Relaxed crystal structures

W8Co8Si7 (Pm), no spin, relaxed in r2SCAN:
{"group": "Pm", "cell": {"a": 5.976, "b": 7.055, "c": 6.842, "beta": 90.42}, "sites": [["W", "1a", 0.025, 0, 0.18], ["W", "1b", 0.0256, 0.5, 0.1758], ["W", "1a", 0.5466, 0, 0.3568], ["W", "1b", 0.525, 0.5, 0.3307], ["W", "2c", 0.4915, 0.2281, 0.6733], ["W", "2c", 0.9648, 0.2288, 0.8212], ["Co", "1a", 0.133, 0, 0.5698], ["Co", "1b", 0.1465, 0.5, 0.5666], ["Co", "1a", 0.6517, 0, 0.945], ["Co", "1b", 0.6419, 0.5, 0.9384], ["Co", "2c", 0.3535, 0.2523, 0.0657], ["Co", "2c", 0.8554, 0.2406, 0.4473], ["Si", "1b", 0.7744, 0.5, 0.6267], ["Si", "1a", 0.2797, 0, 0.8855], ["Si", "1b", 0.2694, 0.5, 0.8711], ["Si", "2c", 0.7239, 0.2518, 0.1284], ["Si", "2c", 0.2271, 0.2487, 0.3842]]}

PaCoSi (Pnma), relaxed in r2SCAN:
{"group": "Pnma", "cell": {"a": 7.258, "b": 4.132, "c": 6.855}, "sites": [["Pa", "4c", -0.0105, 0.25, 0.2261], ["Co", "4c", 0.2506, 0.25, 0.5652], ["Si", "4c", 0.7827, 0.25, 0.5917]]}

Ta3Co2Si (Fd-3m), relaxed in r2SCAN:
{"group": "Fd-3m", "origin": 2, "cell": {"a": 11.094}, "sites": [["Ta", "48f", 0.3263, 0.125, 0.125], ["Co", "32e", 0.2938, 0.2938, 0.2938], ["Si", "16d", 0.5, 0.5, 0.5]]}
